Relaxed point defects in ZnTeO4 (P21/c)

Each is one defect in a periodic cell, named by the atoms that it adds and removes. Nearby atoms may have rearranged, and its site needn't be the most stable one. Unless it was free, the lattice is the bulk crystal's, which may come from another functional.

One interstitial O atom (O65Te16Zn16, charge -1, atomic moments summing to 0.9 μB), loosely relaxed in r2SCAN:
97
Lattice="-6.0869 0 9.3026 -6.1595 -9.4196 -0.0411 6.1595 -9.4196 0.0411" pbc="T T T"
Zn -6.123 -9.441 0.052
O -4.395 -10.62 0.608
O -1.654 -14.955 0.838
O -1.627 -10.209 0.833
O -1.648 -5.521 0.849
O 1.661 -15.174 0.871
O 1.65 -10.45 0.865
O 4.498 -10.24 0.9
O 1.645 -5.748 0.867
O -3.148 -12.851 1.448
O -6.035 -7.821 1.402
O 2.987 -12.804 1.488
O 0.142 -12.587 1.456
O -3.198 -8.158 1.485
O 2.993 -8.095 1.48
O 0.138 -7.881 1.455
O 0.135 -3.138 1.478
Te -4.558 -11.724 2.239
Zn -1.521 -16.456 2.344
Zn -1.501 -11.774 2.286
Te 1.551 -11.751 2.345
Te -4.608 -7.056 2.333
Zn -1.525 -7.051 2.303
Te 1.56 -7.057 2.34
Zn -1.552 -2.378 2.333
O -5.556 -10.138 2.63
O -3.181 -15.645 3.178
O 0.118 -15.375 3.171
O -3.096 -10.983 3.155
O 2.945 -10.919 3.226
O 0.112 -10.707 3.19
O -3.167 -6.211 3.156
O 0.141 -6.03 3.201
O -4.696 -13.044 3.744
O -7.575 -8.564 3.742
O -1.453 -4.056 3.712
O -1.387 -13.273 3.791
O -1.391 -8.571 3.786
O 1.47 -8.368 3.81
O -4.697 -3.636 3.778
O -6.717 -11.201 3.926
O -4.71 -8.193 3.909
Zn -3.058 -14.08 4.615
Te -6.169 -9.466 4.577
Zn -3.069 -9.388 4.599
Te 0.028 -4.682 4.643
Te 0.034 -14.104 4.663
Zn -9.212 -9.398 4.656
Te 0.027 -9.403 4.666
Zn -3.051 -4.74 4.682
O -1.405 -15.137 5.512
O -4.71 -14.904 5.505
O -1.407 -10.443 5.521
O -4.701 -10.21 5.477
O -4.708 -5.507 5.511
O 1.441 -10.234 5.551
O -1.383 -5.748 5.552
O -7.644 -10.18 5.797
O -6.238 -12.787 6.075
O -2.91 -12.577 6.113
O -6.209 -8.065 6.069
O -0.042 -8.095 6.138
O -2.892 -7.888 6.117
O -9.094 -7.816 6.06
O -6.213 -3.38 6.101
O -2.894 -3.143 6.095
Zn -4.575 -11.761 6.942
Zn -4.575 -7.094 6.928
Te -7.63 -7.045 6.922
Zn -4.562 -16.45 7.002
Te -1.488 -11.752 6.993
Te -7.651 -11.724 6.96
Te -1.475 -7.061 6.999
Zn -4.561 -2.333 6.995
O -6.217 -15.65 7.844
O -2.904 -15.415 7.848
O -9.083 -10.729 7.816
O -2.925 -10.711 7.843
O -6.219 -6.212 7.819
O -2.925 -6.019 7.841
O -6.191 -10.993 7.875
O -0.069 -10.933 7.876
O -4.428 -13.295 8.438
O -7.739 -13.077 8.413
O -10.585 -8.561 8.415
O -4.421 -8.58 8.435
O -7.724 -8.342 8.411
O -4.43 -3.882 8.435
O -7.736 -3.643 8.426
O -1.561 -8.365 8.472
Te -9.145 -9.403 9.25
Zn -6.085 -14.115 9.281
Te -3.009 -14.121 9.322
Zn -6.076 -9.401 9.277
Te -2.999 -9.408 9.316
Zn -6.089 -4.691 9.278
Te -3.005 -4.713 9.305

One interstitial Zn atom (O64Te16Zn17, charge +2), loosely relaxed in r2SCAN:
97
Lattice="-6.0869 0 9.3026 -6.1595 -9.4196 -0.0411 6.1595 -9.4196 0.0411" pbc="T T T"
Te -3.082 -9.435 -0.009
Te 3.077 -9.436 0.034
Te -3.066 -4.715 -0.014
Zn -0.002 -4.729 0.02
Te 3.061 -4.733 0.039
Zn -0.01 -9.335 0.061
Zn -0.119 -15.648 0.218
O -4.516 -10.475 0.844
O 1.672 -15.188 0.921
O 1.63 -10.533 0.883
O -1.649 -10.286 0.852
O 4.504 -10.26 0.9
O 1.638 -5.784 0.881
O -1.666 -5.549 0.878
O -1.735 -14.99 0.965
O -6.019 -7.804 1.401
O -3.154 -12.83 1.461
O -3.158 -8.135 1.493
O 2.989 -8.146 1.533
O 0.131 -7.909 1.499
O -3.188 -3.416 1.48
O 0.14 -3.194 1.471
O 0.141 -12.642 1.66
Te -4.603 -11.793 2.313
Zn -1.501 -7.074 2.348
Zn -1.505 -2.384 2.321
Te 1.606 -11.762 2.45
Te -4.548 -7.079 2.387
Te 1.557 -7.08 2.363
Zn -1.56 -16.509 2.548
Zn -1.539 -11.76 2.457
O -3.21 -15.664 3.233
O -3.195 -10.952 3.201
O -6.039 -10.733 3.168
O 0.142 -10.71 3.21
O -3.136 -6.247 3.236
O -6.012 -6.036 3.189
O 0.124 -6.017 3.186
O 3.04 -10.929 3.266
O -1.379 -13.329 3.826
O -4.688 -13.082 3.797
O -7.551 -8.624 3.77
O -1.387 -8.604 3.814
O -4.693 -8.407 3.776
O -1.393 -3.887 3.802
O 1.464 -8.368 3.852
O -4.67 -3.65 3.85
Zn -3.029 -9.457 4.645
Zn -9.221 -9.415 4.644
Te -6.125 -9.436 4.642
Zn -3.045 -14.146 4.672
Te 0.035 -9.434 4.685
Te -6.12 -4.721 4.676
Zn -3.046 -4.73 4.671
Te 0.03 -4.728 4.655
O -1.398 -15.213 5.529
O -4.713 -14.96 5.507
O -7.559 -10.464 5.51
O -1.393 -10.503 5.517
O -4.7 -10.247 5.515
O -1.417 -5.801 5.486
O -4.702 -5.57 5.529
O 1.455 -10.268 5.557
O -6.239 -12.832 6.096
O -2.883 -12.626 6.101
O -6.214 -8.14 6.118
O -9.054 -7.92 6.088
O -2.971 -7.943 6.106
O -6.215 -3.436 6.15
O -2.958 -3.204 6.094
O -0.071 -8.16 6.16
Zn -4.531 -11.775 6.788
Zn -4.546 -16.526 6.879
Te -7.705 -11.794 6.897
Te -1.535 -7.112 6.924
Te -1.489 -11.79 7.009
Te -7.647 -7.075 6.974
Zn -4.589 -7.072 7.009
Zn -4.591 -2.373 6.988
O -6.228 -15.656 7.674
O -9.091 -10.738 7.796
O -2.923 -10.724 7.836
O -2.935 -15.453 7.864
O -6.233 -11.062 7.879
O -0.065 -10.959 7.874
O -6.231 -6.256 7.86
O -2.903 -6.041 7.855
O -4.359 -13.292 8.372
O -7.758 -13.106 8.405
O -10.6 -8.586 8.434
O -7.735 -8.392 8.445
O -4.439 -8.613 8.471
O -1.566 -8.341 8.488
O -4.43 -3.905 8.453
O -7.725 -3.665 8.453
Zn -5.976 -12.612 9.117
Zn -6.083 -0.105 9.274

One interstitial Te atom (O64Te17Zn16, charge +6), loosely relaxed in r2SCAN:
97
Lattice="-6.0869 0 9.3026 -6.1595 -9.4196 -0.0411 6.1595 -9.4196 0.0411" pbc="T T T"
Zn 0.005 -13.752 0.015
Te -3.043 -9.456 0.016
Zn 0.02 -9.447 0.043
Te -3.059 -4.714 -0.012
Zn -0.028 -4.717 0.028
Te 3.023 -4.712 0.058
Zn 0.01 -0.511 0.063
O 1.576 -15.251 0.942
O -4.466 -10.499 0.888
O 1.693 -10.428 0.926
O -1.639 -10.243 0.922
O -1.669 -5.568 0.876
O -1.584 -15.125 0.985
O 4.478 -10.241 0.984
O 1.654 -5.784 0.97
O -3.14 -12.902 1.526
O 0.113 -12.543 1.526
O -3.219 -8.105 1.498
O -6.125 -7.883 1.486
O 0.136 -7.943 1.502
O -3.195 -3.443 1.487
O 0.127 -3.136 1.49
O 3.119 -8.038 1.584
Zn -1.51 -7.093 2.333
Te -1.544 -16.482 2.386
Te -4.598 -11.8 2.366
Te 1.571 -11.767 2.391
Zn -1.52 -11.723 2.4
Te 1.474 -7.074 2.413
Zn -1.542 -2.414 2.387
Te -4.493 -7.047 2.464
O -0.007 -15.529 3.23
O -3.182 -10.972 3.236
O -6.057 -10.661 3.176
O 0.143 -10.701 3.223
O 0.116 -5.99 3.209
O -3.059 -15.67 3.257
O 2.995 -10.973 3.288
O -3.112 -6.178 3.272
O -7.584 -8.463 3.676
O -1.394 -13.328 3.806
O -4.721 -13.069 3.827
O -1.4 -8.582 3.835
O -4.69 -8.371 3.818
O -1.418 -3.864 3.833
O -4.735 -3.705 3.793
O 1.5 -8.315 3.889
Zn -3.049 -13.971 4.746
Te -6.097 -9.456 4.701
Zn -3.024 -9.464 4.701
Te 0.009 -9.436 4.697
Te -0.01 -4.678 4.707
Zn -3.079 -4.647 4.715
Zn -3.084 -0.117 4.712
Te -0.008 -14.081 4.786
O -4.689 -14.922 5.445
O -1.408 -10.491 5.54
O -7.574 -10.445 5.456
O -1.429 -5.756 5.545
O -4.745 -5.601 5.468
O -1.442 -15.173 5.57
O -4.676 -10.26 5.558
O 1.424 -10.235 5.598
O -6.236 -8.112 6.084
O -9.02 -7.971 6.065
O -6.228 -12.831 6.162
O -2.942 -12.59 6.164
O -0.07 -8.1 6.176
O -2.966 -7.904 6.154
O -6.214 -3.405 6.168
O -2.917 -3.18 6.17
Zn -4.527 -16.516 6.504
Te -7.655 -11.773 6.986
Zn -4.585 -11.769 6.996
Te -1.506 -11.789 7.007
Te -7.678 -7.069 7.007
Zn -4.602 -7.078 7.013
Te -1.538 -7.07 6.985
Zn -4.559 -2.358 7.003
O -6.278 -15.536 7.776
O -0.062 -10.992 7.843
O -9.085 -10.737 7.842
O -3.001 -15.498 7.885
O -6.241 -10.974 7.885
O -2.914 -10.726 7.856
O -6.233 -6.263 7.862
O -2.938 -6.034 7.939
O -10.637 -8.708 8.443
O -4.41 -13.314 8.456
O -7.769 -13.118 8.53
O -4.396 -8.543 8.547
O -7.741 -8.386 8.474
O -1.513 -8.342 8.517
O -4.478 -3.896 8.493
O -7.74 -3.667 8.451
Zn -5.429 -16.593 9.05
Te -2.968 -9.454 9.286

One interstitial Te atom (O64Te17Zn16, charge +4), loosely relaxed in r2SCAN:
97
Lattice="-6.0869 0 9.3026 -6.1595 -9.4196 -0.0411 6.1595 -9.4196 0.0411" pbc="T T T"
Te -3.086 -9.484 0
Te 3.063 -9.465 0.034
Zn -0.058 -9.107 0.033
Zn -0.002 -4.743 0.021
Te -0.068 -14.939 0.292
O -1.922 -15.235 0.84
O -4.53 -10.509 0.844
O -1.595 -10.299 0.82
O -4.247 -5.899 0.838
O 1.634 -10.585 0.895
O 4.518 -10.246 0.899
O 1.606 -5.797 0.85
O -1.607 -5.541 0.874
O 0.09 -16.892 1.253
O -3.149 -12.884 1.449
O -3.18 -8.224 1.55
O 0.109 -7.889 1.538
O -3.155 -3.432 1.516
O 0.145 -3.237 1.5
O 0.192 -12.647 1.645
O 2.946 -8.203 1.556
Te -4.6 -11.825 2.321
Zn -1.485 -2.401 2.346
Te -4.517 -7.108 2.408
Te 1.557 -7.081 2.374
Zn -1.504 -7.043 2.359
Zn -1.584 -16.617 2.549
Zn -1.518 -11.754 2.47
Te 1.643 -11.782 2.528
O 0.184 -15.393 3.143
O -3.189 -15.665 3.209
O -3.182 -10.973 3.178
O -6.038 -10.766 3.172
O 0.158 -10.723 3.228
O 0.139 -6.015 3.203
O -3.12 -6.276 3.268
O -3.086 -1.501 3.25
O -4.769 -8.435 3.729
O -1.37 -13.344 3.799
O -4.673 -13.091 3.838
O -7.556 -8.659 3.759
O -1.385 -8.59 3.821
O 1.454 -8.351 3.878
O -1.389 -3.925 3.853
O -4.645 -3.661 3.891
Zn -3.039 -9.455 4.589
Zn -3.074 -18.826 4.689
Zn -3.039 -14.185 4.668
Te -6.163 -9.492 4.658
Te 0.027 -9.425 4.692
Zn -3.033 -4.782 4.719
Te 0.051 -4.753 4.679
Te -6.124 -4.73 4.677
O -1.389 -15.257 5.478
O -7.591 -10.543 5.474
O -1.42 -10.501 5.5
O -4.683 -10.254 5.475
O -4.721 -5.614 5.505
O -4.713 -14.995 5.556
O 1.447 -10.251 5.567
O -1.384 -5.815 5.58
O -6.225 -12.879 6.145
O -2.873 -12.69 6.128
O -6.247 -8.198 6.128
O -3.015 -7.973 6.076
O -9.061 -7.934 6.087
O -6.228 -3.441 6.137
O -2.963 -3.277 6.144
O -0.088 -8.15 6.214
Zn -4.53 -11.822 6.652
Zn -4.538 -16.584 6.896
Te -7.707 -11.843 6.911
Te -1.603 -7.17 6.934
Zn -4.597 -2.345 6.946
Te -1.495 -11.773 6.985
Te -7.659 -7.076 6.958
Zn -4.624 -7.109 6.96
O -6.248 -10.944 7.736
O -2.904 -15.389 7.82
O -0.071 -10.936 7.831
O -9.086 -10.781 7.808
O -2.961 -10.768 7.842
O -6.232 -6.285 7.845
O -2.945 -6.026 7.802
O -6.234 -15.77 7.872
O -4.511 -3.875 8.404
O -4.435 -13.361 8.498
O -7.719 -13.149 8.487
O -10.599 -8.612 8.452
O -4.447 -8.627 8.474
O -7.793 -8.356 8.467
O -1.61 -8.376 8.468
O -7.686 -3.61 8.466
Zn -5.693 -11.936 9.209
Zn -6.094 -0.12 9.202
Te -9.056 -4.671 9.272
Te -3.129 -4.702 9.281

One interstitial Te atom (O64Te17Zn16, charge +5, atomic moments summing to 0.9 μB), loosely relaxed in r2SCAN:
97
Lattice="-6.0869 0 9.3026 -6.1595 -9.4196 -0.0411 6.1595 -9.4196 0.0411" pbc="T T T"
Zn -0.019 -13.76 0.007
Te -3.041 -9.457 0.016
Zn 0.01 -9.454 0.032
Te -3.067 -4.717 -0.01
Zn -0.03 -4.708 0.03
Te 3.022 -4.704 0.042
Zn 0.01 -0.493 0.068
O 1.619 -15.246 0.936
O -1.619 -15.035 0.918
O -4.467 -10.495 0.887
O 1.679 -10.446 0.914
O -1.64 -10.263 0.911
O 1.64 -5.778 0.944
O -1.669 -5.557 0.875
O 4.474 -10.216 0.993
O -3.16 -12.888 1.514
O 0.115 -12.561 1.53
O -3.178 -8.114 1.501
O -5.984 -7.908 1.497
O 0.1 -7.937 1.487
O -3.191 -3.433 1.486
O 0.124 -3.132 1.49
O 3.021 -8.062 1.585
Zn -1.515 -7.088 2.336
Te -1.561 -16.475 2.403
Te -4.599 -11.798 2.365
Te 1.568 -11.77 2.39
Zn -1.526 -11.745 2.394
Te 1.436 -7.067 2.396
Zn -1.537 -2.398 2.394
Te -4.465 -7.066 2.473
O -3.164 -15.661 3.245
O -3.179 -10.978 3.237
O -6.042 -10.676 3.187
O 0.136 -10.71 3.222
O -6.054 -6.078 3.2
O 0.088 -5.987 3.212
O 2.99 -10.958 3.275
O -3.09 -6.193 3.286
O -7.56 -8.532 3.733
O -1.387 -13.359 3.794
O -4.721 -13.077 3.822
O -1.402 -8.59 3.839
O -4.674 -8.379 3.845
O -1.418 -3.857 3.837
O -4.719 -3.682 3.81
O 1.467 -8.318 3.883
Zn -3.05 -13.986 4.739
Te -6.092 -9.461 4.71
Zn -3.023 -9.475 4.707
Te 0.011 -9.436 4.693
Te -6.145 -4.678 4.729
Te -0.01 -4.678 4.708
Zn -3.07 -4.648 4.727
Zn -3.078 -0.106 4.7
O -1.427 -15.198 5.542
O -4.697 -14.918 5.465
O -7.569 -10.458 5.473
O -1.405 -10.498 5.542
O -1.424 -5.759 5.55
O -4.723 -5.574 5.509
O -4.676 -10.276 5.568
O 1.429 -10.234 5.593
O -6.229 -8.125 6.113
O -9.02 -7.966 6.062
O -6.23 -12.833 6.161
O -2.94 -12.595 6.161
O -0.071 -8.109 6.189
O -2.956 -7.922 6.161
O -6.223 -3.41 6.157
O -2.921 -3.171 6.161
Zn -4.53 -16.522 6.512
Te -7.659 -11.767 6.983
Zn -4.584 -11.774 7.006
Te -1.507 -11.792 7.009
Te -7.671 -7.068 7.004
Zn -4.6 -7.074 7.012
Te -1.541 -7.071 6.989
Zn -4.563 -2.359 6.993
O -6.273 -15.547 7.783
O -9.089 -10.725 7.835
O -2.994 -15.487 7.871
O -6.24 -10.974 7.882
O -0.062 -10.993 7.852
O -2.907 -10.721 7.864
O -6.239 -6.248 7.859
O -2.944 -6.023 7.909
O -10.624 -8.696 8.435
O -4.42 -13.313 8.463
O -7.779 -13.09 8.501
O -4.412 -8.557 8.525
O -7.742 -8.384 8.471
O -1.522 -8.324 8.545
O -4.48 -3.885 8.481
O -7.746 -3.662 8.453
Zn -5.418 -16.585 9.07
Te -2.987 -9.444 9.3

O in place of one Zn atom (O65Te16Zn15, charge -2, atomic moments summing to 1.8 μB), loosely relaxed in r2SCAN:
96
Lattice="-6.0869 0 9.3026 -6.1595 -9.4196 -0.0411 6.1595 -9.4196 0.0411" pbc="T T T"
Zn 0.003 -14.15 0.007
Te -3.12 -9.402 -0.019
Zn -0.046 -9.397 0.019
O -0.384 -0.57 0.703
O -1.665 -14.976 0.817
O -4.341 -10.616 0.807
O -1.665 -10.221 0.843
O 1.635 -5.751 0.85
O 1.677 -15.152 0.864
O 1.476 -10.481 0.889
O -1.657 -5.513 0.858
O 4.68 -10.502 1.088
O -6.021 -7.785 1.43
O -3.145 -12.903 1.516
O 2.996 -12.786 1.466
O 0.113 -12.678 1.505
O -3.171 -8.116 1.49
O 2.959 -8.052 1.528
O 0.135 -7.85 1.476
O 0.165 -3.243 1.526
Zn -1.53 -16.476 2.281
Te -4.567 -11.785 2.307
Zn -1.522 -11.777 2.303
Te 1.529 -11.75 2.309
Zn -1.528 -7.068 2.304
Te -4.603 -7.044 2.305
Te 1.568 -7.036 2.354
Zn -1.512 -2.566 2.516
O -3.177 -15.605 3.197
O 0.128 -15.405 3.212
O -3.159 -10.978 3.225
O 2.984 -10.935 3.176
O -6.013 -10.761 3.184
O 0.104 -10.731 3.213
O -3.179 -6.218 3.182
O 0.124 -5.994 3.208
O -7.541 -8.618 3.714
O -1.378 -13.288 3.783
O -4.696 -13.077 3.818
O -1.382 -8.566 3.781
O -4.689 -8.368 3.782
O 1.465 -8.358 3.82
O -4.669 -3.643 3.77
O -1.397 -3.934 3.865
Zn -3.026 -14.146 4.63
Te -6.119 -9.42 4.62
Zn -3.045 -9.393 4.64
Te -6.093 -14.157 4.672
Te 0.044 -14.114 4.653
Te 0.029 -9.408 4.668
Zn 3.111 -9.404 4.662
Zn -3.057 -4.738 4.693
O -7.561 -10.484 5.45
O -1.382 -15.189 5.504
O -4.683 -14.995 5.531
O -1.41 -10.474 5.456
O -4.706 -10.237 5.513
O 1.464 -10.236 5.529
O -1.391 -5.772 5.516
O -4.701 -5.539 5.501
O -6.215 -12.835 6.117
O -2.904 -12.685 6.073
O -6.223 -8.107 6.081
O -0.049 -8.102 6.129
O -9.06 -7.881 6.055
O -2.912 -7.857 6.094
O -6.2 -3.422 6.069
O -2.927 -3.178 6.128
Zn -4.567 -11.797 6.949
Te -1.508 -11.789 6.925
Zn -4.577 -7.029 6.937
Te -7.662 -11.767 6.954
Te -7.647 -7.058 6.95
Te -1.479 -7.059 7.007
Zn -4.59 -2.282 7.014
Zn -4.571 -16.545 7.061
O -2.951 -10.747 7.675
O -6.214 -15.58 7.784
O -2.916 -15.415 7.834
O -0.12 -10.979 7.804
O -6.234 -10.942 7.81
O -9.069 -10.689 7.767
O -6.234 -6.196 7.809
O -2.934 -5.955 7.805
O -4.435 -13.282 8.444
O -10.546 -8.544 8.416
O -4.546 -8.543 8.367
O -7.714 -8.349 8.426
O -1.617 -8.269 8.441
O -7.747 -3.644 8.42
O -7.745 -13.047 8.453
O -4.432 -3.835 8.463
Te -3.084 -9.342 9.191
Te -3.001 -14.107 9.305
Zn -6.092 -4.681 9.278
Te -3.017 -4.704 9.314

O in place of one Zn atom (O65Te16Zn15, charge -1, atomic moments summing to 0.9 μB), loosely relaxed in r2SCAN:
96
Lattice="-6.0869 0 9.3026 -6.1595 -9.4196 -0.0411 6.1595 -9.4196 0.0411" pbc="T T T"
Te -3.078 -14.128 -0.02
Te -3.124 -9.407 -0.021
O -0.533 -0.528 0.684
O -1.651 -14.972 0.83
O -4.383 -10.594 0.792
O 1.656 -10.46 0.827
O -1.66 -10.226 0.836
O 1.648 -5.784 0.845
O -1.648 -5.526 0.85
O 1.672 -15.154 0.867
O 4.388 -10.381 0.939
O -3.157 -12.899 1.512
O 0.142 -12.589 1.457
O -3.167 -8.129 1.5
O 2.985 -8.138 1.473
O 0.14 -7.894 1.468
O -6.013 -7.805 1.45
O -3.157 -3.399 1.457
O 0.137 -3.225 1.507
Zn -1.494 -16.474 2.296
Te -4.587 -11.769 2.283
Te 1.565 -11.761 2.333
Zn -1.525 -11.748 2.303
Zn -1.525 -7.071 2.302
Te 1.562 -7.067 2.336
Te -4.593 -7.05 2.309
Zn -1.503 -2.508 2.473
O -3.162 -15.668 3.158
O 0.135 -15.389 3.213
O -3.176 -10.962 3.202
O 2.997 -10.94 3.207
O -6.029 -10.752 3.175
O 0.137 -10.693 3.164
O -3.17 -6.224 3.184
O 0.136 -6.011 3.188
O -7.538 -8.608 3.731
O -1.388 -13.273 3.788
O -4.692 -13.081 3.803
O -1.377 -8.572 3.788
O -4.687 -8.361 3.803
O 1.475 -8.356 3.824
O -1.39 -3.929 3.838
O -4.682 -3.633 3.777
Zn -3.035 -14.13 4.627
Te -6.117 -9.421 4.629
Zn -3.045 -9.407 4.629
Zn -3.035 -18.823 4.652
Te -6.095 -14.156 4.653
Te 0.034 -14.111 4.66
Te 0.035 -9.413 4.669
Zn -3.044 -4.732 4.685
O -1.399 -15.176 5.505
O -4.677 -14.99 5.517
O -7.554 -10.487 5.459
O -1.407 -10.482 5.465
O -4.699 -10.243 5.516
O 1.464 -10.247 5.525
O -1.381 -5.791 5.512
O -4.696 -5.526 5.496
O -6.215 -12.851 6.121
O -2.91 -12.606 6.113
O -6.219 -8.106 6.091
O -9.06 -7.882 6.057
O -2.915 -7.887 6.114
O -6.207 -3.425 6.088
O -2.915 -3.192 6.129
O -0.065 -8.134 6.161
Zn -4.58 -7.009 6.923
Zn -4.569 -16.557 7.045
Te -7.655 -11.771 6.957
Zn -4.572 -11.789 6.959
Te -1.479 -11.777 6.964
Te -7.65 -7.064 6.959
Te -1.493 -7.075 7.01
Zn -4.573 -2.305 7.019
O -6.232 -15.644 7.818
O -2.917 -15.411 7.83
O -6.221 -10.951 7.817
O -0.089 -10.971 7.829
O -9.064 -10.702 7.766
O -2.936 -10.692 7.809
O -6.229 -6.197 7.805
O -2.926 -5.967 7.808
O -4.43 -13.285 8.447
O -10.538 -8.536 8.41
O -4.538 -8.539 8.382
O -7.709 -8.345 8.431
O -7.751 -3.64 8.434
O -7.737 -13.055 8.456
O -1.67 -8.299 8.499
O -4.426 -3.858 8.468
Te -3.093 -9.327 9.203
Zn -6.077 -14.147 9.3
Te -3.003 -14.124 9.312
Zn -6.133 -9.421 9.292
Zn -6.088 -4.687 9.282

O in place of one Zn atom (O65Te16Zn15, charge +1, atomic moments summing to 0.9 μB), loosely relaxed in r2SCAN:
96
Lattice="-6.0869 0 9.3026 -6.1595 -9.4196 -0.0411 6.1595 -9.4196 0.0411" pbc="T T T"
Zn 0.038 -9.43 0.001
Zn -0.002 -4.725 0.012
Te -3.019 -9.522 0.078
O -5.691 -8.755 0.178
O -4.353 -10.692 0.731
O -1.649 -14.995 0.818
O 1.648 -5.818 0.826
O -1.654 -5.563 0.841
O 1.691 -15.183 0.893
O 1.643 -10.495 0.858
O -1.558 -10.301 0.892
O 4.461 -10.34 0.873
O 0.187 -17.15 1.258
O -3.168 -12.945 1.535
O 0.132 -12.641 1.474
O -3.166 -8.177 1.528
O 2.999 -8.149 1.532
O 0.137 -7.919 1.479
O -3.163 -3.429 1.47
O 0.131 -3.227 1.502
Zn -1.578 -16.447 2.332
Te -4.588 -11.802 2.297
Zn -1.514 -11.831 2.348
Te 1.553 -11.79 2.329
Zn -1.476 -7.071 2.335
Te 1.556 -7.081 2.338
Zn -1.513 -2.333 2.293
Te -4.506 -7.017 2.353
O 0.121 -15.492 3.123
O -6.017 -10.684 3.09
O -3.205 -15.643 3.18
O -3.164 -10.96 3.167
O 2.99 -10.96 3.217
O 0.135 -10.743 3.201
O -3.098 -6.205 3.219
O 0.128 -5.99 3.17
O -7.544 -8.578 3.717
O -4.702 -8.361 3.747
O -1.39 -13.362 3.769
O -4.715 -13.04 3.819
O -1.388 -8.598 3.794
O 1.465 -8.363 3.847
O -1.412 -3.837 3.806
O -4.696 -3.695 3.775
Zn -3.057 -14.112 4.636
Te -6.138 -9.433 4.608
Zn -3.043 -9.44 4.65
Te -6.137 -4.736 4.635
Te 0.026 -9.429 4.675
Zn 3.103 -9.415 4.674
Zn -3.051 -4.681 4.701
Te 0.013 -4.701 4.658
O -7.577 -10.497 5.426
O -1.419 -15.244 5.488
O -4.705 -14.934 5.476
O -1.403 -10.505 5.486
O -4.711 -10.254 5.475
O -1.402 -5.768 5.494
O -4.716 -5.61 5.457
O 1.459 -10.271 5.55
O -6.241 -12.841 6.123
O -2.921 -12.628 6.114
O -6.253 -8.162 6.116
O -2.936 -7.882 6.086
O -6.225 -3.46 6.099
O -0.063 -8.132 6.16
O -9.128 -7.951 6.156
O -2.953 -3.168 6.155
Zn -4.612 -16.368 6.867
Te -7.655 -11.766 6.95
Zn -4.574 -11.782 6.966
Te -1.502 -11.79 6.986
Te -7.674 -7.089 6.97
Zn -4.584 -7.11 6.994
Te -1.516 -7.081 7.004
Zn -4.597 -2.348 7.016
O -6.243 -15.643 7.807
O -2.943 -15.438 7.837
O -0.076 -10.978 7.847
O -6.232 -10.923 7.801
O -2.931 -10.722 7.806
O -9.087 -10.637 7.77
O -6.24 -6.257 7.821
O -2.941 -5.953 7.784
O -7.735 -3.671 8.436
O -4.436 -13.314 8.45
O -7.763 -13.026 8.466
O -4.446 -8.606 8.459
O -7.772 -8.364 8.499
O -1.683 -8.296 8.479
O -4.451 -3.865 8.481
O -10.686 -8.449 8.624
Zn -6.093 -14.133 9.282
Te -2.982 -9.42 9.297
Te -9.156 -4.705 9.277
Te -3.014 -4.725 9.321

O in place of one Te atom (O65Te15Zn16, charge -2, atomic moments summing to 1.7 μB), loosely relaxed in r2SCAN:
96
Lattice="-6.0869 0 9.3026 -6.1595 -9.4196 -0.0411 6.1595 -9.4196 0.0411" pbc="T T T"
Te -3.075 -14.119 0.005
Zn 0.011 -14.14 0.03
Te 3.057 -9.421 0.035
Zn -0.007 -4.711 0.027
Zn -6.141 -9.567 0.185
O -1.671 -5.532 0.846
O 1.638 -15.156 0.865
O -1.647 -14.961 0.864
O -4.672 -10.527 0.914
O -1.441 -10.485 0.856
O 1.635 -10.466 0.882
O 4.445 -10.283 0.931
O 1.656 -5.785 0.868
O -6.013 -7.871 1.387
O -3.198 -12.869 1.488
O 0.158 -12.645 1.492
O -3.175 -8.099 1.495
O 2.994 -8.114 1.512
O 0.143 -7.886 1.489
O -3.171 -3.403 1.454
O 0.078 -3.319 1.568
Zn -1.598 -7.158 2.216
Zn -1.486 -16.487 2.339
Zn -1.551 -11.769 2.328
Te 1.555 -11.774 2.349
Te -4.651 -11.745 2.267
Te -4.521 -7.122 2.272
Te 1.556 -7.057 2.361
Zn -1.545 -2.402 2.358
O -3.173 -15.653 3.187
O -3.207 -11.006 3.218
O 2.972 -10.955 3.247
O -6.1 -10.788 3.249
O 0.14 -10.742 3.236
O -3.193 -6.182 3.221
O -6.013 -6.047 3.159
O 0.118 -6.019 3.217
O -7.548 -8.596 3.748
O -1.374 -13.3 3.776
O -4.703 -13.073 3.794
O -1.374 -8.602 3.803
O -4.693 -8.412 3.772
O 1.479 -8.364 3.838
O -1.424 -3.889 3.83
O -4.692 -3.653 3.794
Zn -3.035 -14.083 4.616
Zn -3.052 -9.452 4.582
Zn -9.191 -9.398 4.648
Te -6.119 -9.415 4.637
Zn -3.046 -4.771 4.639
Te -6.119 -4.733 4.612
Te 0.044 -9.426 4.679
Te 0.03 -4.69 4.661
O -1.408 -15.165 5.509
O -4.686 -14.908 5.494
O -1.4 -10.455 5.54
O -7.564 -10.426 5.519
O -4.7 -10.235 5.537
O -4.693 -5.514 5.525
O 1.459 -10.244 5.564
O -1.36 -5.762 5.565
O -6.154 -8.028 6.013
O -6.222 -12.807 6.106
O -0.064 -12.813 6.132
O -2.913 -12.587 6.114
O -2.881 -7.895 6.138
O -9.054 -7.848 6.082
O -2.89 -3.218 6.12
O -0.017 -8.112 6.158
Zn -4.523 -16.348 6.84
Te -7.657 -11.756 6.965
Zn -4.581 -11.76 6.968
Te -1.495 -11.771 7.004
Te -7.588 -7.059 6.987
Te -1.457 -7.087 7.03
Zn -4.548 -7.044 6.994
Zn -4.596 -2.431 6.961
O -9.216 -10.775 7.657
O -2.923 -15.416 7.837
O -6.234 -10.954 7.849
O -6.17 -6.081 7.753
O -6.168 -15.701 7.859
O -0.076 -10.955 7.887
O -2.933 -10.72 7.854
O -2.885 -6.018 7.87
O -10.531 -8.838 8.216
O -7.53 -8.281 8.346
O -4.436 -13.286 8.434
O -7.735 -13.073 8.448
O -7.75 -3.648 8.434
O -4.432 -8.577 8.457
O -1.548 -8.4 8.502
O -4.427 -3.897 8.458
O -9.464 -9.371 8.584
Te -3.024 -14.132 9.317
Zn -6.206 -9.339 9.28
